Relaxed structures from a DFT study of IrO(acac) adsorbed on Ir(211)

They can include metastable forms and reference structures, such as a clean host or a free molecule. Learned potentials proposed many of the starting structures, and made any amorphous part.

A slab (C5H7Ir73O3), relaxed in rev-vdW-DF2 with the first 36 atoms held:
88
Lattice="10.5678 0 0 -2.1136 10.3543 0 0 0 25" pbc="T T F"
Ir 9.511 0.863 6
Ir 7.397 2.589 6
Ir 5.284 4.314 6
Ir 3.17 6.04 6
Ir 1.057 7.766 6
Ir -1.057 9.492 6
Ir 3.523 0 6.788
Ir 1.409 1.726 6.788
Ir -0.705 3.451 6.788
Ir 7.75 5.177 6.788
Ir 5.636 6.903 6.788
Ir 3.523 8.629 6.788
Ir 5.988 0.863 7.575
Ir 3.875 2.589 7.575
Ir 1.761 4.314 7.575
Ir -0.352 6.04 7.575
Ir 8.102 7.766 7.575
Ir 5.988 9.492 7.575
Ir 0 0 8.363
Ir 8.454 1.726 8.363
Ir 6.341 3.451 8.363
Ir 4.227 5.177 8.363
Ir 2.114 6.903 8.363
Ir 0 8.629 8.363
Ir 2.466 0.863 9.151
Ir 0.352 2.589 9.151
Ir 8.806 4.314 9.151
Ir 6.693 6.04 9.151
Ir 4.579 7.766 9.151
Ir 2.466 9.492 9.151
Ir 7.045 0 9.938
Ir 4.932 1.726 9.938
Ir 2.818 3.451 9.938
Ir 0.705 5.177 9.938
Ir -1.409 6.903 9.938
Ir 7.045 8.629 9.938
Ir 9.504 0.844 10.718
Ir 7.385 2.565 10.715
Ir 5.274 4.293 10.699
Ir 3.162 6.012 10.705
Ir 1.034 7.747 10.716
Ir -1.075 9.472 10.717
Ir 1.393 1.707 11.464
Ir 9.843 3.425 11.461
Ir 7.74 5.155 11.453
Ir 5.622 6.879 11.461
Ir 3.5 8.604 11.451
Ir 1.39 10.341 11.457
Ir 6.026 0.855 12.291
Ir 3.883 2.603 12.253
Ir 1.746 4.319 12.257
Ir -0.342 6.044 12.282
Ir 8.091 7.797 12.297
Ir 5.995 9.493 12.293
Ir 0.013 0.016 13.144
Ir 8.458 1.725 13.132
Ir 6.344 3.446 13.118
Ir 2.103 6.941 13.069
Ir 0.001 8.641 13.13
Ir 4.279 5.172 13.162
Ir 2.45 0.871 13.782
Ir 0.364 2.597 13.793
Ir 8.822 4.293 13.78
Ir 6.722 5.979 13.76
Ir 4.529 7.734 13.771
Ir 2.447 9.519 13.78
Ir 4.854 1.682 14.499
Ir 2.848 3.418 14.53
Ir 9.102 6.825 14.504
Ir 0.636 5.134 14.638
Ir 6.993 8.51 14.604
Ir 4.858 10.276 14.566
Ir 3.054 6.019 15.305
O 1.422 5.724 16.308
H 9.691 0.973 16.483
O 5.237 10.088 16.512
H 5.609 4.861 16.557
O 4.381 7.162 16.629
C 6.448 9.501 16.591
C 6.61 8.064 16.737
C 5.621 6.99 16.821
C 9.658 0.056 17.089
H 7.209 5.513 17.055
H 8.529 9.925 17.055
C 6.123 5.617 17.171
H 7.574 7.78 17.17
H 9.428 0.341 18.131
H 5.856 5.421 18.225

A slab (C5H7Ir73O3), relaxed in rev-vdW-DF2 with the first 36 atoms held:
88
Lattice="10.5678 0 0 -2.1136 10.3543 0 0 0 25" pbc="T T F"
Ir 9.511 0.863 6
Ir 7.397 2.589 6
Ir 5.284 4.314 6
Ir 3.17 6.04 6
Ir 1.057 7.766 6
Ir -1.057 9.492 6
Ir 3.523 0 6.788
Ir 1.409 1.726 6.788
Ir -0.705 3.451 6.788
Ir 7.75 5.177 6.788
Ir 5.636 6.903 6.788
Ir 3.523 8.629 6.788
Ir 5.988 0.863 7.575
Ir 3.875 2.589 7.575
Ir 1.761 4.314 7.575
Ir -0.352 6.04 7.575
Ir 8.102 7.766 7.575
Ir 5.988 9.492 7.575
Ir 0 0 8.363
Ir 8.454 1.726 8.363
Ir 6.341 3.451 8.363
Ir 4.227 5.177 8.363
Ir 2.114 6.903 8.363
Ir 0 8.629 8.363
Ir 2.466 0.863 9.151
Ir 0.352 2.589 9.151
Ir 8.806 4.314 9.151
Ir 6.693 6.04 9.151
Ir 4.579 7.766 9.151
Ir 2.466 9.492 9.151
Ir 7.045 0 9.938
Ir 4.932 1.726 9.938
Ir 2.818 3.451 9.938
Ir 0.705 5.177 9.938
Ir -1.409 6.903 9.938
Ir 7.045 8.629 9.938
Ir 9.495 0.844 10.717
Ir 7.388 2.571 10.715
Ir 5.267 4.291 10.71
Ir 3.155 6.019 10.72
Ir 1.043 7.748 10.702
Ir -1.077 9.476 10.714
Ir 1.389 1.715 11.46
Ir 9.848 3.434 11.46
Ir 7.732 5.149 11.462
Ir 5.631 6.879 11.453
Ir 3.511 8.606 11.465
Ir 1.387 10.331 11.46
Ir -0.355 6.037 12.237
Ir 6.001 0.869 12.287
Ir 3.904 2.587 12.291
Ir 1.756 4.329 12.28
Ir 8.113 7.761 12.274
Ir 5.982 9.525 12.3
Ir 0.003 0.016 13.126
Ir 6.34 3.452 13.143
Ir 4.238 5.171 13.122
Ir 2.172 6.898 13.107
Ir -0.025 8.678 13.102
Ir 8.47 1.735 13.152
Ir 2.447 0.895 13.788
Ir 0.338 2.61 13.783
Ir 8.78 4.283 13.771
Ir 6.711 6.017 13.777
Ir 4.626 7.712 13.766
Ir 2.422 9.463 13.782
Ir 2.737 3.411 14.509
Ir 7.026 8.53 14.504
Ir 4.86 1.655 14.561
Ir 0.712 5.157 14.613
Ir 9.148 6.912 14.61
Ir 4.877 10.231 14.603
Ir 1.004 7.734 15.26
O -0.205 6.235 16.106
O 5.213 1.438 16.514
H 7.54 2.696 16.493
C 6.426 0.86 16.597
H 3.501 6.541 16.652
O 2.268 8.824 16.694
C 4.49 9.778 16.734
C 3.52 8.685 16.837
H 5.136 7.224 16.939
H 8.506 1.303 17.059
C 7.516 1.777 17.096
C 4.069 7.325 17.174
H 5.461 9.504 17.158
H 7.286 2.058 18.138
H 3.932 7.169 18.259

A slab (C5H7Ir73O3), relaxed in rev-vdW-DF2 with the first 36 atoms held:
88
Lattice="10.5678 0 0 -2.1136 10.3543 0 0 0 25" pbc="T T F"
Ir 9.511 0.863 6
Ir 7.397 2.589 6
Ir 5.284 4.314 6
Ir 3.17 6.04 6
Ir 1.057 7.766 6
Ir -1.057 9.492 6
Ir 3.523 0 6.788
Ir 1.409 1.726 6.788
Ir -0.705 3.451 6.788
Ir 7.75 5.177 6.788
Ir 5.636 6.903 6.788
Ir 3.523 8.629 6.788
Ir 5.988 0.863 7.575
Ir 3.875 2.589 7.575
Ir 1.761 4.314 7.575
Ir -0.352 6.04 7.575
Ir 8.102 7.766 7.575
Ir 5.988 9.492 7.575
Ir 0 0 8.363
Ir 8.454 1.726 8.363
Ir 6.341 3.451 8.363
Ir 4.227 5.177 8.363
Ir 2.114 6.903 8.363
Ir 0 8.629 8.363
Ir 2.466 0.863 9.151
Ir 0.352 2.589 9.151
Ir 8.806 4.314 9.151
Ir 6.693 6.04 9.151
Ir 4.579 7.766 9.151
Ir 2.466 9.492 9.151
Ir 7.045 0 9.938
Ir 4.932 1.726 9.938
Ir 2.818 3.451 9.938
Ir 0.705 5.177 9.938
Ir -1.409 6.903 9.938
Ir 7.045 8.629 9.938
Ir 9.495 0.843 10.72
Ir 7.388 2.562 10.709
Ir 5.271 4.295 10.705
Ir 3.152 6.021 10.72
Ir 1.038 7.744 10.705
Ir -1.07 9.48 10.714
Ir 3.502 8.618 11.45
Ir 1.393 1.707 11.46
Ir 9.854 3.427 11.462
Ir 7.725 5.145 11.465
Ir 5.62 6.888 11.465
Ir 1.387 10.334 11.463
Ir 3.87 2.587 12.242
Ir 5.974 0.877 12.277
Ir 1.778 4.312 12.275
Ir -0.367 6.065 12.281
Ir 8.105 7.771 12.268
Ir 6.019 9.497 12.307
Ir 8.463 1.732 13.126
Ir 6.394 3.431 13.129
Ir 4.21 5.24 13.097
Ir 2.106 6.912 13.117
Ir 0.007 8.638 13.129
Ir 10.559 0.005 13.161
Ir 2.437 0.827 13.77
Ir 0.368 2.579 13.781
Ir 8.845 4.326 13.797
Ir 6.689 5.961 13.777
Ir 4.494 7.813 13.768
Ir 2.434 9.5 13.778
Ir 0.685 5.1 14.505
Ir 4.836 10.312 14.516
Ir 4.947 1.742 14.612
Ir 2.751 3.432 14.609
Ir -1.376 6.863 14.567
Ir 6.913 8.467 14.597
Ir 5.222 4.28 15.261
O 4 2.789 16.096
H 7.183 6.218 16.227
C 6.729 7.204 16.407
O -1.544 7.711 16.4
C 7.778 8.213 16.601
O 4.809 5.87 16.659
C 5.369 6.995 16.872
H 4.632 8.986 17.17
H 8.443 10.162 17.155
C 7.735 9.403 17.515
H 6.734 9.847 17.562
H 3.546 7.682 17.75
C 4.591 8.001 17.661
H 8.045 9.097 18.53
H 5.032 8.108 18.666

A slab (C5H7Ir73O3), relaxed in rev-vdW-DF2 with the first 36 atoms held:
88
Lattice="10.5678 0 0 -2.1136 10.3543 0 0 0 25" pbc="T T F"
Ir 9.511 0.863 6
Ir 7.397 2.589 6
Ir 5.284 4.314 6
Ir 3.17 6.04 6
Ir 1.057 7.766 6
Ir -1.057 9.492 6
Ir 3.523 0 6.788
Ir 1.409 1.726 6.788
Ir -0.705 3.451 6.788
Ir 7.75 5.177 6.788
Ir 5.636 6.903 6.788
Ir 3.523 8.629 6.788
Ir 5.988 0.863 7.575
Ir 3.875 2.589 7.575
Ir 1.761 4.314 7.575
Ir -0.352 6.04 7.575
Ir 8.102 7.766 7.575
Ir 5.988 9.492 7.575
Ir 0 0 8.363
Ir 8.454 1.726 8.363
Ir 6.341 3.451 8.363
Ir 4.227 5.177 8.363
Ir 2.114 6.903 8.363
Ir 0 8.629 8.363
Ir 2.466 0.863 9.151
Ir 0.352 2.589 9.151
Ir 8.806 4.314 9.151
Ir 6.693 6.04 9.151
Ir 4.579 7.766 9.151
Ir 2.466 9.492 9.151
Ir 7.045 0 9.938
Ir 4.932 1.726 9.938
Ir 2.818 3.451 9.938
Ir 0.705 5.177 9.938
Ir -1.409 6.903 9.938
Ir 7.045 8.629 9.938
Ir 9.496 0.854 10.718
Ir 7.382 2.568 10.721
Ir 5.269 4.285 10.714
Ir 3.146 6.023 10.707
Ir 1.038 7.755 10.698
Ir -1.077 9.475 10.71
Ir 1.389 1.704 11.462
Ir 9.846 3.431 11.466
Ir 7.737 5.154 11.459
Ir 5.61 6.87 11.457
Ir 3.504 8.612 11.458
Ir 1.389 10.34 11.452
Ir -0.342 6.05 12.247
Ir 6.019 0.862 12.305
Ir 3.872 2.602 12.281
Ir 1.767 4.301 12.26
Ir 8.081 7.798 12.28
Ir 5.988 9.487 12.277
Ir 0.008 0.015 13.121
Ir 6.348 3.457 13.131
Ir 4.266 5.166 13.097
Ir 2.089 6.954 13.142
Ir -0.007 8.637 13.116
Ir 8.452 1.73 13.156
Ir 2.44 0.883 13.785
Ir 0.355 2.598 13.794
Ir 8.807 4.301 13.782
Ir 6.723 6.051 13.788
Ir 4.558 7.684 13.766
Ir 2.384 9.515 13.761
Ir 4.871 1.648 14.518
Ir 0.635 5.19 14.521
Ir 9.132 6.828 14.495
Ir 2.802 3.405 14.639
Ir 7.08 8.595 14.569
Ir 4.805 10.19 14.604
Ir 3.117 5.981 15.316
H 5.108 7.951 16.236
O 3.174 4.319 16.309
C 4.646 8.932 16.421
O 6.933 9.458 16.392
C 5.685 9.95 16.606
O 2.753 7.572 16.698
C 3.296 8.707 16.904
H 8.452 1.551 17.146
H 4.612 0.324 17.153
C 7.751 0.789 17.514
H 6.747 1.226 17.563
C 2.504 9.71 17.68
H 1.473 9.36 17.806
H 8.068 0.492 18.529
H 2.964 9.872 18.669

A slab (C5H7Ir73O3), relaxed in rev-vdW-DF2 with the first 36 atoms held:
88
Lattice="10.5678 0 0 -2.1136 10.3543 0 0 0 25" pbc="T T F"
Ir 9.511 0.863 6
Ir 7.397 2.589 6
Ir 5.284 4.314 6
Ir 3.17 6.04 6
Ir 1.057 7.766 6
Ir -1.057 9.492 6
Ir 3.523 0 6.788
Ir 1.409 1.726 6.788
Ir -0.705 3.451 6.788
Ir 7.75 5.177 6.788
Ir 5.636 6.903 6.788
Ir 3.523 8.629 6.788
Ir 5.988 0.863 7.575
Ir 3.875 2.589 7.575
Ir 1.761 4.314 7.575
Ir -0.352 6.04 7.575
Ir 8.102 7.766 7.575
Ir 5.988 9.492 7.575
Ir 0 0 8.363
Ir 8.454 1.726 8.363
Ir 6.341 3.451 8.363
Ir 4.227 5.177 8.363
Ir 2.114 6.903 8.363
Ir 0 8.629 8.363
Ir 2.466 0.863 9.151
Ir 0.352 2.589 9.151
Ir 8.806 4.314 9.151
Ir 6.693 6.04 9.151
Ir 4.579 7.766 9.151
Ir 2.466 9.492 9.151
Ir 7.045 0 9.938
Ir 4.932 1.726 9.938
Ir 2.818 3.451 9.938
Ir 0.705 5.177 9.938
Ir -1.409 6.903 9.938
Ir 7.045 8.629 9.938
Ir 9.502 0.852 10.711
Ir 7.385 2.567 10.714
Ir 5.275 4.29 10.702
Ir 3.157 6.023 10.706
Ir 1.035 7.753 10.702
Ir -1.075 9.475 10.714
Ir 1.39 1.706 11.461
Ir 9.848 3.429 11.461
Ir 7.741 5.152 11.459
Ir 5.608 6.873 11.477
Ir 3.499 8.595 11.477
Ir 1.386 10.341 11.459
Ir 1.761 4.314 12.239
Ir 5.994 0.872 12.262
Ir 3.862 2.61 12.277
Ir -0.328 6.031 12.277
Ir 8.11 7.773 12.262
Ir 5.995 9.499 12.251
Ir 6.337 3.458 13.118
Ir 4.267 5.171 13.127
Ir 2.099 6.941 13.126
Ir 0.007 8.627 13.118
Ir 0.008 -0.001 13.156
Ir 8.452 1.733 13.156
Ir 2.454 0.859 13.778
Ir 0.322 2.551 13.772
Ir 8.805 4.302 13.778
Ir 6.723 6.025 13.793
Ir 2.445 9.519 13.793
Ir 4.563 7.746 13.854
Ir 4.869 1.665 14.505
Ir 9.112 6.829 14.504
Ir 6.993 8.549 14.502
Ir 4.864 10.287 14.502
Ir 2.81 3.415 14.593
Ir 0.67 5.161 14.592
Ir 3.11 5.968 15.292
O 1.858 4.433 16.08
O 4.682 5.594 16.593
O 2.411 7.429 16.589
H 7.192 6.248 17.333
H 2.499 10.016 17.333
C 5.082 6.425 17.491
C 3.134 7.995 17.489
C 4.41 7.584 17.903
C 6.411 6.066 18.092
C 2.498 9.215 18.093
H 6.437 4.993 18.327
H 1.446 9.005 18.334
H 4.894 8.186 18.671
H 6.636 6.656 18.988
H 3.029 9.564 18.985

A slab (C5H7Ir73O3), relaxed in rev-vdW-DF2 with the first 36 atoms held:
88
Lattice="10.5678 0 0 -2.1136 10.3543 0 0 0 25" pbc="T T F"
Ir 9.511 0.863 6
Ir 7.397 2.589 6
Ir 5.284 4.314 6
Ir 3.17 6.04 6
Ir 1.057 7.766 6
Ir -1.057 9.492 6
Ir 3.523 0 6.788
Ir 1.409 1.726 6.788
Ir -0.705 3.451 6.788
Ir 7.75 5.177 6.788
Ir 5.636 6.903 6.788
Ir 3.523 8.629 6.788
Ir 5.988 0.863 7.575
Ir 3.875 2.589 7.575
Ir 1.761 4.314 7.575
Ir -0.352 6.04 7.575
Ir 8.102 7.766 7.575
Ir 5.988 9.492 7.575
Ir 0 0 8.363
Ir 8.454 1.726 8.363
Ir 6.341 3.451 8.363
Ir 4.227 5.177 8.363
Ir 2.114 6.903 8.363
Ir 0 8.629 8.363
Ir 2.466 0.863 9.151
Ir 0.352 2.589 9.151
Ir 8.806 4.314 9.151
Ir 6.693 6.04 9.151
Ir 4.579 7.766 9.151
Ir 2.466 9.492 9.151
Ir 7.045 0 9.938
Ir 4.932 1.726 9.938
Ir 2.818 3.451 9.938
Ir 0.705 5.177 9.938
Ir -1.409 6.903 9.938
Ir 7.045 8.629 9.938
Ir 9.496 0.844 10.721
Ir 7.378 2.574 10.712
Ir 5.279 4.3 10.718
Ir 3.16 6.016 10.715
Ir 1.04 7.738 10.708
Ir -1.068 9.47 10.703
Ir 1.401 1.703 11.469
Ir 9.843 3.442 11.454
Ir 7.74 5.161 11.461
Ir 5.627 6.881 11.46
Ir 3.511 8.595 11.468
Ir 1.386 10.325 11.469
Ir 8.104 7.761 12.243
Ir 5.985 0.875 12.254
Ir 3.869 2.619 12.28
Ir 1.77 4.324 12.279
Ir -0.35 6.045 12.318
Ir 6.009 9.486 12.272
Ir 10.551 0.059 13.091
Ir 8.444 1.732 13.123
Ir 2.118 6.899 13.106
Ir 0.051 8.613 13.12
Ir 6.347 3.461 13.165
Ir 4.223 5.188 13.152
Ir 2.497 0.781 13.825
Ir 0.278 2.607 13.759
Ir 8.795 4.331 13.783
Ir 6.664 6.001 13.775
Ir 4.604 7.764 13.783
Ir 2.498 9.466 13.797
Ir 4.913 1.626 14.496
Ir 4.888 10.293 14.499
Ir 2.701 3.308 14.581
Ir 0.657 5.122 14.569
Ir 9.132 6.944 14.596
Ir 6.986 8.618 14.605
Ir -1.093 9.467 15.254
O 8.227 7.993 16.106
C 2.019 2.645 16.533
O 1.243 4.978 16.481
O 0.571 0.705 16.564
C 2.266 4.087 16.588
C 0.71 1.96 16.7
H 3.805 5.566 16.822
H 2.835 2.016 16.912
H 9.174 2.207 16.999
H -0.447 3.735 17.192
H 4.3 3.919 17.314
C 3.47 4.638 17.307
C -0.455 2.653 17.352
H 3.188 4.876 18.348
H -0.377 2.462 18.437
